Relaxed structures from a DFT study of an O vacancy holding one H in amorphous In-Ga-Zn oxide (In:Ga:Zn = 1:1:4)

They can include metastable forms and reference structures, such as a clean host or a free molecule. Learned potentials proposed many of the starting structures, and made any amorphous part.

A periodic cell (Ga12HIn12O83Zn48, charge -1), relaxed in HSE06:
156
Lattice="12.551 0 0 0 12.551 0 0 0 12.551" pbc="T T T"
O 0.662 8.758 0.132
O 6.946 9.303 0.139
O 0.611 4.555 0.435
O 10.498 6.145 0.487
In 0.202 6.601 0.475
Zn 1.832 10.276 0.607
O 8.707 11.899 0.645
O 5.667 12.062 0.633
Zn 3.807 0.119 0.664
In 7.017 5.931 0.664
Zn 2.186 3.519 0.816
Zn 3.961 5.732 0.821
O 0.103 11.421 0.777
O 5.633 2.427 0.918
Zn 9.494 1.274 1.376
O 2.821 1.728 1.412
O 10.812 2.783 1.532
O 8.039 4.342 1.511
O 10.015 9.665 1.515
Zn 11.968 9.675 1.481
Zn 1.138 0.469 1.564
Zn 9.97 4.609 1.607
Zn 9.976 7.696 1.74
H 3.122 4.589 1.873
O 5.383 6.369 1.915
O 2.62 11.506 1.901
O 8.101 7.258 1.972
Ga 7.034 2.938 2.065
O 11.947 7.682 2.195
Zn 6.92 8.858 2.16
Ga 9.177 11.103 2.266
Zn 6.527 12.337 2.4
O 7.827 1.342 2.564
In 4.317 2.328 2.715
O 7.52 10.676 3.009
O 10.063 12.531 2.991
In 12.273 3.13 3.119
O 4.936 0.402 3.296
O 0.56 1.096 3.356
Zn 1.855 4.537 3.439
O 5.925 3.365 3.5
O 10.256 5.132 3.524
Zn 8.54 6.274 3.685
Ga 5.511 6.605 3.748
O 5.801 8.447 3.706
O 0.217 10.686 3.848
In 2.299 10.863 3.813
Zn 11.748 12.382 3.94
In 11.765 6.777 4.085
O 3.06 3.119 4.23
O 1.133 6.077 4.205
O 9.814 7.595 4.335
Zn 8.895 0.919 4.402
Zn 1.895 1.641 4.749
O 6.975 5.901 4.655
O 3.98 6.199 4.675
O 2.842 9.143 4.702
Zn 9.733 3.947 5.038
Zn 7.151 10.544 4.978
Ga 4.72 0.077 5.071
O 11.503 3.125 5.088
Zn 4.688 9.019 5.147
Zn 2.286 7.307 5.174
O 2.845 12.427 5.157
Zn 6.488 2.853 5.297
O 8.43 2.521 5.388
Zn 3.97 4.449 5.473
Ga 12.229 9.95 5.465
O 10.388 10.145 5.451
O 5.259 10.917 5.505
O 10.959 0.422 5.648
O 12.459 8.158 5.565
O 8.171 12.078 5.631
Ga 9.389 8.638 5.742
O 5.603 1.28 6.068
O 7.604 9.021 6.112
Ga 11.837 1.852 6.347
Zn 7.119 5.385 6.522
Zn 9.864 11.658 6.546
O 1.112 1.505 6.578
O 5.588 4.123 6.66
O 9.06 4.747 6.746
O 0.457 10.918 6.844
Zn 7.14 0.477 6.96
O 2.85 4.04 7.031
Zn 1.891 12.192 6.963
O 2.112 7.194 7.172
O 4.975 8.7 7.311
Zn 0.206 7.732 7.438
O 9.705 7.905 7.368
Zn 4.694 10.666 7.421
Zn 10.197 6.064 7.529
Ga 6.79 8.274 7.631
Zn 9.212 2.968 7.66
Zn 1.616 5.375 7.678
O 12.126 5.855 7.68
O 11.118 2.38 7.968
Zn 2.016 2.551 8.072
O 7.022 6.524 8.111
Ga 4.441 3.967 8.216
O 6.075 11.896 8.178
O 8.286 1.291 8.327
O 3.272 11.707 8.281
Zn 3.573 7.605 8.427
O 10.18 11.073 8.397
Zn 12.219 10.842 8.596
O 3.83 2.253 8.783
O 11.963 8.861 8.836
Zn 4.673 0.574 9.103
O 3.762 5.617 9.112
In 9.809 9.053 9.051
O 7.484 9.214 9.136
Zn 9.37 -0.001 9.447
Zn 7.071 2.478 9.366
O 1.197 4.4 9.38
O 1.055 1.555 9.502
O 8.58 3.712 9.499
Zn 8.106 5.596 9.504
Ga 11.826 1.944 9.615
O 5.798 3.973 9.607
O 10.001 6.185 9.593
Ga 6.717 10.88 9.552
In 11.895 5.243 9.726
O 2.52 8.743 9.771
Zn 5.38 5.84 10.25
In 2.966 10.834 10.234
O 0.705 10.928 10.31
O 10.964 0.538 10.419
O 5.141 10.787 10.422
O 5.173 7.714 10.469
O 5.98 1.376 10.592
Zn 2.459 5.101 10.648
In 0.551 8.724 10.573
O 8.031 11.617 10.594
O 11.282 3.386 10.732
Zn 9.397 2.991 11.04
O 12.447 6.79 10.97
Zn 6.929 8.235 10.991
Ga 2.043 1.629 11.062
O 9.712 8.905 11.092
O 3.119 0.167 11.313
O 7.799 6.492 11.333
Zn 9.82 6.949 11.412
Zn 3.506 8.004 11.396
In 5.083 3.06 11.515
O 2.969 3.216 11.51
Zn 12.289 12.183 11.574
In 7.194 0.419 12.04
O 5.365 5.048 12.114
O 2.648 6.413 12.131
O 3.418 9.811 12.196
Zn 8.78 10.198 12.177
O 0.615 1.428 12.289
O 8.542 1.967 12.3
Zn 5.31 10.308 12.322
Zn 12.044 3.044 12.548

A periodic cell (Ga12In12O84Zn48), relaxed in r2SCAN:
156
Lattice="12.551 0 0 0 12.551 0 0 0 12.551" pbc="T T T"
Zn 12.001 2.998 0.085
O 0.646 8.773 0.218
O 6.96 9.304 0.196
O 10.537 6.154 0.524
In 0.265 6.571 0.609
Zn 3.831 0.11 0.73
In 7.035 5.983 0.687
Zn 1.836 10.275 0.676
O 8.713 11.906 0.702
O 5.664 12.023 0.698
Zn 2.133 3.411 0.806
Zn 4.015 5.795 0.809
O 0.106 11.482 0.831
O 5.696 2.382 0.927
O 0.443 4.361 1.281
Zn 9.482 1.248 1.422
O 2.801 1.636 1.414
Zn 11.97 9.738 1.533
Zn 1.148 0.495 1.609
O 10.741 2.788 1.571
O 8.012 4.41 1.646
Zn 9.913 4.632 1.565
O 10.04 9.674 1.62
Zn 10.018 7.711 1.747
O 3.355 4.385 1.933
O 5.416 6.574 1.892
O 8.151 7.301 2.033
O 2.625 11.483 1.955
Ga 7.035 2.94 2.129
Zn 6.864 8.866 2.206
O 11.965 7.693 2.287
Ga 9.163 11.11 2.338
Zn 6.485 12.369 2.479
O 7.833 1.344 2.637
In 4.25 2.492 2.696
O 10.08 12.547 3.033
In 12.095 3.377 3.144
O 7.492 10.689 3.063
O 4.895 0.501 3.311
O 0.498 1.426 3.307
Zn 2.483 4.99 3.493
O 10.538 4.992 3.476
O 5.941 3.391 3.563
Zn 8.404 6.375 3.738
Ga 5.452 6.609 3.752
O 5.801 8.444 3.808
O 0.247 10.831 3.901
In 2.36 10.849 3.876
Zn 11.797 12.536 3.928
In 11.767 6.763 4.158
O 3.007 3.126 4.325
O 1.07 5.891 4.305
Zn 8.907 0.943 4.444
O 9.795 7.412 4.537
O 3.878 6.071 4.581
O 6.894 5.893 4.709
O 2.849 9.085 4.742
Zn 1.862 1.689 4.801
Zn 7.127 10.586 5.029
Ga 4.698 0.15 5.082
Zn 9.797 4.013 5.089
O 11.646 3.264 5.181
Zn 2.137 7.338 5.245
Zn 4.692 9.028 5.246
O 2.816 12.462 5.196
Zn 6.539 2.855 5.322
O 8.505 2.571 5.431
O 10.386 10.136 5.439
Ga 12.238 10 5.471
O 5.223 10.961 5.526
Zn 4.018 4.332 5.554
O 0.009 8.195 5.559
O 10.961 0.503 5.652
O 8.188 12.099 5.678
Ga 9.367 8.654 5.801
O 5.629 1.309 6.106
O 7.585 9.051 6.163
Ga 11.857 1.907 6.405
O 1.111 1.503 6.632
Zn 7.11 5.394 6.583
Zn 9.903 11.684 6.554
O 5.605 4.117 6.727
O 9.063 4.795 6.761
O 0.443 10.927 6.891
Zn 7.132 0.473 7.016
Zn 1.886 12.204 7.015
O 2.861 4.04 7.106
O 2.105 7.191 7.218
O 9.7 7.951 7.434
O 4.962 8.715 7.362
Zn 10.19 6.114 7.548
Zn 0.211 7.782 7.487
Zn 4.684 10.704 7.452
Zn 9.196 2.986 7.662
Zn 1.576 5.36 7.667
O 12.123 5.899 7.68
Ga 6.785 8.29 7.69
O 11.119 2.451 8.018
Zn 2.015 2.546 8.114
O 7.006 6.532 8.178
O 6.066 11.906 8.232
Ga 4.444 3.956 8.287
O 3.255 11.706 8.332
O 8.293 1.311 8.358
O 10.196 11.112 8.416
Zn 3.557 7.607 8.49
Zn 12.232 10.858 8.654
O 3.812 2.253 8.876
O 11.963 8.862 8.892
In 9.8 9.099 9.121
Zn 4.654 0.566 9.22
O 3.769 5.628 9.172
O 7.481 9.214 9.214
Zn 7.089 2.487 9.407
O 1.176 4.397 9.396
Zn 9.363 0.022 9.483
O 1.042 1.534 9.516
O 8.615 3.737 9.528
O 5.819 3.978 9.644
Zn 8.128 5.619 9.561
O 10.012 6.248 9.624
Ga 6.712 10.898 9.614
Ga 11.826 1.978 9.666
In 11.875 5.258 9.734
O 2.48 8.701 9.838
Zn 5.435 5.856 10.247
In 2.952 10.807 10.284
O 0.679 10.932 10.378
O 10.938 0.586 10.479
O 5.135 10.771 10.483
O 5.985 1.385 10.627
Zn 2.472 5.105 10.634
O 5.129 7.707 10.554
O 8.039 11.633 10.649
In 0.499 8.709 10.662
O 11.311 3.424 10.833
Zn 6.886 8.257 11.046
Ga 2.058 1.615 11.06
Zn 9.401 2.979 11.072
O 12.468 6.717 11.094
O 9.813 8.964 11.18
O 3.153 0.169 11.323
O 7.85 6.553 11.371
O 2.926 3.244 11.526
Zn 9.869 6.998 11.457
Zn 3.443 7.956 11.47
In 5.08 3.08 11.57
Zn 12.265 12.208 11.618
In 7.172 0.449 12.119
O 5.41 5.083 12.122
O 2.513 6.348 12.224
Zn 8.78 10.23 12.211
O 0.614 1.47 12.297
O 3.405 9.769 12.252
O 8.545 2.002 12.364
Zn 5.294 10.28 12.384

A periodic cell (Ga12HIn12O83Zn48, charge +1), relaxed in r2SCAN:
156
Lattice="12.551 0 0 0 12.551 0 0 0 12.551" pbc="T T T"
Zn 12.071 2.91 0.028
O 0.63 8.778 0.116
O 6.973 9.262 0.052
O 10.505 6.156 0.432
In 0.223 6.678 0.418
O 8.692 11.91 0.545
In 6.937 5.955 0.627
Zn 3.773 0.066 0.738
Zn 1.836 10.214 0.652
O 5.603 11.952 0.676
O 10.312 2.857 0.752
O 0.101 11.404 0.793
O 5.535 2.407 0.981
Zn 2.393 3.571 0.987
O 0.451 4.442 0.971
Zn 3.841 5.567 0.97
Zn 9.275 1.246 1.095
O 2.751 1.697 1.455
O 7.945 4.371 1.518
O 10.027 9.666 1.468
Zn 1.12 0.438 1.552
Zn 9.902 4.605 1.563
Zn 9.956 7.718 1.605
Zn 12.002 9.744 1.712
H 0.166 4.386 1.896
O 5.307 6.355 1.899
O 8.089 7.25 1.922
O 2.666 11.428 1.884
Ga 6.956 2.961 2.089
Zn 6.964 8.88 2.074
O 11.963 7.667 2.168
Ga 9.167 11.111 2.182
O 7.781 1.339 2.427
Zn 6.496 12.338 2.394
In 4.247 2.316 2.771
O 10.041 0.004 2.892
O 7.519 10.675 2.965
Zn 2.587 5.013 3.212
O 4.935 0.419 3.325
O 0.862 0.614 3.502
O 5.858 3.398 3.536
O 10.223 5.109 3.471
Zn 8.482 6.241 3.619
O 5.783 8.449 3.578
Ga 5.448 6.613 3.721
O 0.006 10.525 3.667
In 2.029 11.204 3.822
Zn 11.687 12.39 3.854
In 11.658 6.782 3.994
O 2.938 3.192 4.216
Zn 8.881 0.887 4.274
O 0.995 5.778 4.266
O 9.745 7.587 4.29
O 3.78 6.111 4.477
O 2.64 9.299 4.541
Zn 4.482 9.375 4.486
O 6.907 5.94 4.642
Zn 1.857 1.683 4.789
Zn 9.792 3.867 4.956
Zn 7.169 10.562 4.959
Ga 4.762 0.121 5.112
O 8.448 2.529 5.131
Zn 6.54 2.825 5.25
Zn 2.179 7.503 5.193
O 11.668 3.264 5.341
O 2.914 12.501 5.285
Ga 12.225 9.882 5.386
O 5.263 10.91 5.407
Zn 3.9 4.378 5.541
O 0.055 8.073 5.474
O 10.399 10.108 5.469
O 10.908 0.458 5.567
O 8.18 12.099 5.598
Ga 9.331 8.641 5.692
In 0.481 4.633 5.951
O 5.686 1.305 6.113
O 7.567 9.02 6.076
Ga 11.821 1.754 6.415
Zn 7.132 5.354 6.468
Zn 9.863 11.66 6.514
O 1.105 1.509 6.643
O 5.511 4.141 6.632
O 2.32 4.17 6.749
O 9.027 4.621 6.726
O 0.484 10.918 6.709
Zn 7.237 0.511 7.007
Zn 1.921 12.214 7.015
O 2.202 7.331 7.214
O 9.705 7.897 7.299
Zn 4.713 10.656 7.311
O 12.021 5.789 7.412
Zn 0.227 7.681 7.416
O 5.033 8.755 7.441
Zn 10.021 6.053 7.481
Ga 6.802 8.222 7.592
Zn 9.281 3.014 7.872
O 11.162 2.352 8.036
Zn 1.985 2.674 8.126
Zn 2.292 5.641 8.064
O 7.053 6.456 8.072
O 6.109 11.852 8.104
Ga 4.838 3.786 8.34
O 3.311 11.686 8.293
O 8.352 1.309 8.39
O 10.219 11.084 8.361
O 3.848 2.269 8.534
Zn 3.673 8.019 8.546
Zn 12.248 10.826 8.484
O 11.977 8.827 8.728
Zn 4.691 0.574 8.949
In 9.811 9.04 9
O 3.875 5.242 9.124
O 7.504 9.121 9.133
O 1.258 4.524 9.309
O 1.117 1.601 9.548
Zn 8.096 5.519 9.523
O 10.022 6.25 9.509
Ga 6.702 10.8 9.472
Zn 9.415 12.535 9.475
In 11.883 5.238 9.62
Ga 11.862 1.921 9.688
O 8.819 3.739 9.685
O 6.072 3.91 9.734
Zn 7.394 2.332 9.838
O 2.428 8.755 9.834
O 0.644 10.948 10.241
Zn 5.405 5.786 10.288
In 2.976 10.828 10.271
O 4.984 7.637 10.365
O 5.175 10.69 10.441
O 10.953 0.556 10.511
O 5.76 1.263 10.512
O 8.041 11.515 10.515
In 0.408 8.781 10.573
O 11.489 3.443 10.74
Zn 2.491 4.96 10.735
O 12.474 6.748 10.913
Zn 6.769 8.224 10.896
O 9.886 8.912 11.061
Ga 2.03 1.561 11.153
O 7.728 6.514 11.274
O 3.068 0.087 11.409
Zn 9.576 3.111 11.374
Zn 9.791 6.953 11.359
Zn 3.352 7.902 11.457
In 5.117 2.996 11.579
O 2.931 3.174 11.586
Zn 12.233 12.098 11.599
O 8.109 1.946 11.818
In 7.007 0.209 11.919
O 5.234 5.036 12.133
Zn 8.825 10.168 12.075
O 2.489 6.298 12.198
O 3.41 9.7 12.217
O 0.594 1.367 12.341
Zn 5.267 10.195 12.357

A periodic cell (Ga12HIn12O83Zn48, charge +1), relaxed in HSE06:
156
Lattice="12.551 0 0 0 12.551 0 0 0 12.551" pbc="T T T"
Zn 12.066 2.922 0.022
O 6.952 9.251 0.05
O 0.618 8.777 0.113
O 10.499 6.169 0.427
In 0.207 6.689 0.414
O 8.678 11.903 0.545
In 6.939 5.949 0.634
Zn 1.835 10.219 0.64
Zn 3.77 0.063 0.733
O 10.311 2.865 0.747
O 5.605 11.959 0.66
O 0.109 11.403 0.789
O 5.532 2.414 0.973
Zn 2.384 3.559 0.978
O 0.444 4.461 0.962
Zn 3.846 5.583 0.958
Zn 9.262 1.25 1.079
Zn 1.128 0.438 1.55
O 2.764 1.695 1.454
O 7.941 4.359 1.487
O 10.02 9.669 1.481
Zn 9.896 4.609 1.569
Zn 9.954 7.72 1.6
Zn 11.989 9.749 1.7
H 0.171 4.404 1.886
O 5.319 6.351 1.898
O 8.091 7.245 1.927
O 2.668 11.422 1.887
Ga 6.952 2.96 2.077
Zn 6.959 8.872 2.079
O 11.962 7.659 2.168
Ga 9.158 11.117 2.178
O 7.776 1.341 2.413
Zn 6.493 12.34 2.38
In 4.252 2.32 2.762
O 10.035 12.549 2.894
O 7.517 10.678 2.965
Zn 2.573 5.009 3.233
O 4.938 0.431 3.317
O 0.861 0.609 3.495
O 5.858 3.394 3.518
O 10.22 5.118 3.473
Zn 8.482 6.26 3.636
O 5.761 8.44 3.566
Ga 5.442 6.609 3.717
O 0.009 10.527 3.68
In 2.021 11.203 3.809
Zn 11.685 12.391 3.853
In 11.66 6.786 3.989
O 2.95 3.178 4.213
Zn 8.876 0.887 4.268
O 0.966 5.768 4.276
O 9.762 7.568 4.338
O 3.776 6.111 4.478
O 2.643 9.309 4.527
Zn 4.486 9.392 4.481
O 6.899 5.947 4.644
Zn 1.86 1.671 4.782
Zn 9.801 3.871 4.966
Zn 7.181 10.566 4.966
Ga 4.762 0.12 5.096
O 8.45 2.538 5.106
Zn 6.542 2.818 5.229
Zn 2.18 7.523 5.209
O 2.917 12.483 5.266
O 11.678 3.267 5.359
Ga 12.235 9.877 5.391
O 5.271 10.917 5.403
Zn 3.895 4.375 5.543
O 0.06 8.071 5.475
O 10.414 10.091 5.498
O 10.933 0.454 5.575
O 8.193 12.101 5.604
Ga 9.344 8.635 5.723
In 0.467 4.646 5.962
O 5.692 1.297 6.089
O 7.579 9.016 6.076
Ga 11.834 1.754 6.419
Zn 7.129 5.357 6.472
Zn 9.88 11.661 6.509
O 1.112 1.496 6.638
O 5.508 4.138 6.634
O 2.298 4.168 6.741
O 9.031 4.623 6.736
O 0.492 10.899 6.721
Zn 7.234 0.51 7.004
Zn 1.93 12.195 6.997
O 2.206 7.325 7.226
O 9.686 7.902 7.339
Zn 4.723 10.664 7.312
O 12.027 5.792 7.425
Zn 0.23 7.683 7.422
O 5.046 8.765 7.449
Zn 10.028 6.056 7.501
Ga 6.811 8.228 7.595
Zn 9.292 3.015 7.89
O 11.168 2.337 8.037
Zn 1.998 2.655 8.111
Zn 2.292 5.625 8.062
O 7.059 6.465 8.073
O 6.109 11.86 8.11
Ga 4.843 3.788 8.341
O 3.311 11.682 8.296
O 8.348 1.309 8.391
O 10.219 11.087 8.369
O 3.861 2.27 8.517
Zn 12.248 10.812 8.491
Zn 3.689 8.013 8.551
O 11.973 8.819 8.749
Zn 4.685 0.572 8.963
In 9.811 9.068 9.009
O 3.878 5.238 9.119
O 7.499 9.135 9.131
O 1.254 4.541 9.323
Zn 8.095 5.51 9.527
O 10.031 6.206 9.525
Ga 6.696 10.806 9.472
Zn 9.416 12.541 9.484
O 1.121 1.616 9.554
In 11.895 5.244 9.638
Ga 11.869 1.926 9.688
O 8.806 3.729 9.693
O 6.065 3.903 9.738
Zn 7.389 2.326 9.841
O 2.433 8.765 9.829
O 0.654 10.935 10.245
Zn 5.393 5.781 10.299
In 2.975 10.828 10.265
O 4.98 7.634 10.359
O 5.167 10.694 10.429
O 10.967 0.559 10.505
O 5.754 1.272 10.529
O 8.026 11.523 10.516
In 0.432 8.776 10.572
O 11.491 3.445 10.732
Zn 2.498 4.957 10.739
O 12.477 6.757 10.918
Zn 6.769 8.216 10.885
O 9.841 8.907 11.052
Ga 2.031 1.563 11.154
O 7.711 6.505 11.279
Zn 9.776 6.951 11.348
O 3.053 0.081 11.402
Zn 9.575 3.113 11.374
Zn 3.354 7.911 11.452
In 5.115 3.002 11.582
O 2.942 3.168 11.58
Zn 12.251 12.101 11.592
O 8.126 1.918 11.814
In 7.003 0.213 11.914
O 5.242 5.03 12.134
Zn 8.789 10.164 12.076
O 2.492 6.307 12.193
O 3.403 9.71 12.206
O 0.601 1.383 12.344
Zn 5.262 10.207 12.343

A periodic cell (Ga12HIn12O83Zn48, charge +1), relaxed in r2SCAN:
156
Lattice="12.551 0 0 0 12.551 0 0 0 12.551" pbc="T T T"
Zn 12.086 3.04 0.002
O 0.6 8.789 0.108
O 6.978 9.306 0.085
O 0.659 4.543 0.39
O 10.534 6.193 0.451
In 0.211 6.674 0.465
O 8.667 11.935 0.517
Zn 3.757 0.114 0.736
O 10.281 2.912 0.676
In 6.94 5.827 0.706
Zn 1.813 10.243 0.653
O 5.584 11.956 0.674
O 5.319 2.239 0.807
O 0.095 11.421 0.82
Zn 9.165 1.317 0.928
H 6.255 2.034 1.033
Zn 3.829 5.558 1.017
Zn 2.256 3.604 1.058
O 2.697 1.738 1.51
O 10.008 9.721 1.475
Zn 1.092 0.482 1.559
Zn 10.037 4.632 1.578
Zn 9.947 7.769 1.628
Zn 11.987 9.751 1.694
O 8.059 4.469 1.862
O 5.321 6.326 1.928
O 8.081 7.272 1.869
O 2.67 11.454 1.895
O 7.554 1.445 2.067
Zn 6.96 8.885 2.073
O 11.953 7.721 2.185
Ga 9.134 11.173 2.165
Zn 6.469 12.339 2.388
In 4.261 2.386 2.739
O 9.969 0.076 2.905
Ga 7.461 3.085 2.884
O 7.503 10.716 2.979
Zn 2.534 5.04 3.228
O 4.985 0.517 3.374
O 0.826 0.622 3.521
O 10.319 5.144 3.488
Zn 8.507 6.23 3.531
O 5.811 3.433 3.62
O 5.788 8.459 3.588
Ga 5.453 6.62 3.736
O 12.53 10.545 3.681
In 2.001 11.208 3.814
Zn 11.654 12.386 3.801
In 11.67 6.815 3.999
O 2.947 3.207 4.241
O 9.726 7.615 4.234
O 1.013 5.831 4.332
Zn 9.044 0.862 4.453
O 8.338 2.691 4.534
O 3.785 6.143 4.497
Zn 4.451 9.364 4.461
O 6.946 5.94 4.597
O 2.614 9.311 4.573
Zn 1.863 1.694 4.77
Zn 9.868 3.912 4.946
Zn 7.168 10.567 4.964
Ga 4.74 0.096 5.121
Zn 2.15 7.513 5.245
O 11.68 3.247 5.348
O 2.899 12.495 5.276
Zn 6.32 2.791 5.379
Ga 12.194 9.905 5.4
O 10.363 10.136 5.436
O 5.255 10.892 5.401
O 0.005 8.102 5.497
O 10.818 0.502 5.55
Zn 3.825 4.45 5.565
O 8.177 12.127 5.643
Ga 9.338 8.632 5.67
In 0.472 4.649 5.974
O 7.594 9.046 6.104
O 5.649 1.234 6.222
Ga 11.845 1.732 6.406
Zn 7.157 5.361 6.399
O 1.114 1.5 6.636
O 5.523 4.169 6.579
Zn 9.868 11.621 6.569
O 9.023 4.494 6.672
O 0.412 10.966 6.73
O 2.288 4.173 6.805
Zn 1.901 12.205 7.01
Zn 7.22 0.431 7.092
O 2.102 7.266 7.229
O 9.821 7.875 7.245
Zn 4.683 10.6 7.314
O 11.944 5.734 7.436
Zn 0.148 7.647 7.424
Zn 9.908 6.008 7.495
O 5.029 8.711 7.465
Ga 6.802 8.213 7.59
O 11.165 2.285 8.024
Zn 9.338 3.006 7.954
O 7.199 6.456 7.98
O 6.101 11.765 8.104
Zn 1.998 2.675 8.16
Zn 2.223 5.614 8.198
Ga 4.837 3.961 8.299
O 3.327 11.728 8.269
O 8.361 1.306 8.384
O 10.205 11.025 8.384
Zn 3.718 7.801 8.538
Zn 12.238 10.803 8.537
O 3.885 2.413 8.569
Zn 4.682 0.63 8.841
O 4.07 5.611 8.798
O 11.985 8.803 8.781
In 9.82 8.947 9.017
O 7.512 9.056 9.15
O 1.261 4.511 9.422
O 1.123 1.576 9.539
O 9.978 6.288 9.521
Ga 6.694 10.72 9.477
Zn 9.407 12.499 9.485
In 11.834 5.244 9.61
Zn 7.977 5.526 9.567
Ga 11.868 1.875 9.683
O 8.759 3.771 9.664
O 6.029 3.995 9.731
Zn 7.351 2.351 9.809
O 2.53 8.752 9.8
O 0.69 10.928 10.254
In 3.009 10.854 10.263
O 5.746 1.268 10.417
Zn 5.202 5.792 10.433
O 10.972 0.491 10.479
O 5.072 7.669 10.504
O 5.196 10.749 10.488
O 8.036 11.479 10.489
O 11.425 3.418 10.648
In 0.531 8.731 10.559
O 0.086 6.68 10.89
Zn 6.858 8.179 11.003
O 9.796 8.864 11.082
Ga 1.98 1.574 11.184
Zn 1.877 4.983 11.191
Zn 9.558 3.119 11.322
O 3.054 0.122 11.418
In 4.955 2.982 11.409
O 7.736 6.422 11.361
Zn 9.73 6.921 11.405
Zn 3.405 7.96 11.486
O 2.865 3.183 11.58
Zn 12.251 12.083 11.607
O 8.109 1.883 11.699
In 6.944 0.155 11.833
Zn 8.833 10.184 12.089
O 5.231 4.937 12.205
O 3.385 9.767 12.216
O 0.522 1.382 12.338
O 2.574 6.435 12.316
Zn 5.253 10.187 12.384

A periodic cell (Ga12HIn12O83Zn48, charge +1), relaxed in HSE06:
156
Lattice="12.551 0 0 0 12.551 0 0 0 12.551" pbc="T T T"
O 0.592 8.786 0.109
O 6.958 9.297 0.081
O 0.656 4.55 0.387
O 10.529 6.202 0.448
In 0.201 6.675 0.458
O 8.661 11.932 0.518
Zn 1.814 10.243 0.644
Zn 3.752 0.109 0.727
O 10.283 2.921 0.671
In 6.946 5.827 0.712
O 5.587 11.968 0.654
O 5.334 2.257 0.82
O 0.102 11.419 0.814
Zn 9.162 1.324 0.922
H 6.261 2.037 1.049
Zn 3.84 5.576 1.004
Zn 2.245 3.592 1.058
O 2.713 1.733 1.508
O 9.999 9.721 1.477
Zn 1.1 0.479 1.553
Zn 10.03 4.641 1.582
Zn 9.948 7.767 1.621
Zn 11.975 9.749 1.67
O 8.053 4.458 1.839
O 5.336 6.32 1.928
O 8.085 7.269 1.88
O 2.671 11.445 1.897
O 7.554 1.45 2.059
Zn 6.954 8.877 2.076
O 11.955 7.709 2.183
Ga 9.128 11.174 2.161
Zn 6.466 12.343 2.372
In 4.266 2.385 2.737
O 9.967 0.063 2.908
Ga 7.465 3.087 2.876
O 7.502 10.72 2.976
Zn 2.528 5.037 3.249
O 4.981 0.517 3.361
O 0.825 0.618 3.51
O 10.316 5.157 3.491
O 5.816 3.424 3.606
Zn 8.506 6.254 3.553
O 5.766 8.448 3.574
Ga 5.449 6.613 3.734
O 12.533 10.546 3.693
In 1.994 11.203 3.8
Zn 11.655 12.383 3.801
In 11.671 6.821 3.994
O 2.961 3.191 4.242
O 0.993 5.83 4.348
O 9.743 7.605 4.277
Zn 9.051 0.861 4.454
O 8.348 2.693 4.519
O 3.786 6.136 4.498
Zn 4.454 9.376 4.46
O 6.939 5.945 4.604
O 2.614 9.316 4.556
Zn 1.865 1.681 4.76
Zn 9.87 3.919 4.947
Zn 7.178 10.574 4.97
Ga 4.739 0.092 5.102
Zn 2.143 7.526 5.255
O 2.901 12.475 5.257
Zn 6.315 2.795 5.364
O 11.688 3.261 5.364
Ga 12.201 9.9 5.403
O 5.26 10.896 5.399
O 10.831 0.51 5.548
O 0.002 8.1 5.501
O 10.376 10.125 5.461
Zn 3.821 4.446 5.571
Ga 9.347 8.631 5.697
O 8.189 12.128 5.652
In 0.46 4.667 5.987
O 7.598 9.042 6.1
O 5.663 1.225 6.183
Ga 11.85 1.74 6.404
Zn 7.154 5.366 6.411
O 1.113 1.484 6.624
O 5.524 4.159 6.583
Zn 9.884 11.627 6.564
O 9.03 4.503 6.677
O 0.417 10.95 6.737
O 2.266 4.169 6.8
Zn 1.909 12.183 6.99
Zn 7.212 0.429 7.088
O 2.108 7.265 7.236
O 9.791 7.885 7.285
Zn 4.691 10.606 7.317
Zn 0.158 7.654 7.433
O 11.955 5.741 7.452
Zn 9.925 6.014 7.511
O 5.04 8.719 7.475
Ga 6.81 8.219 7.593
O 11.165 2.274 8.02
Zn 9.34 3.009 7.965
O 7.195 6.464 7.99
Zn 2.014 2.643 8.129
O 6.095 11.776 8.114
Zn 2.236 5.602 8.195
Ga 4.839 3.943 8.3
O 3.318 11.715 8.275
O 8.352 1.308 8.383
O 10.204 11.037 8.39
O 3.894 2.392 8.531
Zn 3.729 7.804 8.545
Zn 12.238 10.793 8.54
O 4.077 5.591 8.79
O 11.978 8.803 8.796
Zn 4.67 0.614 8.878
In 9.817 8.986 9.021
O 7.506 9.074 9.147
O 1.259 4.547 9.445
O 1.125 1.6 9.541
O 9.987 6.242 9.532
Ga 6.686 10.727 9.479
Zn 9.405 12.51 9.496
In 11.849 5.255 9.627
Zn 7.995 5.53 9.572
Ga 11.873 1.884 9.677
O 8.742 3.763 9.668
O 6.011 3.971 9.739
Zn 7.344 2.344 9.811
O 2.517 8.753 9.802
In 2.998 10.844 10.259
O 0.694 10.918 10.257
O 5.737 1.272 10.447
Zn 5.202 5.78 10.426
O 10.984 0.5 10.471
O 5.061 7.657 10.493
O 5.178 10.738 10.466
O 8.019 11.488 10.493
O 11.424 3.422 10.636
In 0.53 8.734 10.565
O 0.043 6.71 10.904
Zn 6.846 8.17 10.993
O 9.771 8.868 11.067
Ga 1.987 1.578 11.179
Zn 1.889 4.97 11.211
Zn 9.559 3.125 11.318
O 3.037 0.111 11.407
In 4.969 2.989 11.434
O 7.73 6.423 11.37
Zn 9.735 6.926 11.391
Zn 3.401 7.965 11.481
O 2.885 3.174 11.576
Zn 12.267 12.091 11.6
O 8.125 1.867 11.69
In 6.952 0.166 11.837
Zn 8.802 10.177 12.092
O 5.247 4.941 12.203
O 3.381 9.772 12.205
O 0.534 1.393 12.335
O 2.568 6.442 12.315
Zn 5.249 10.204 12.364
Zn 12.082 3.044 12.538
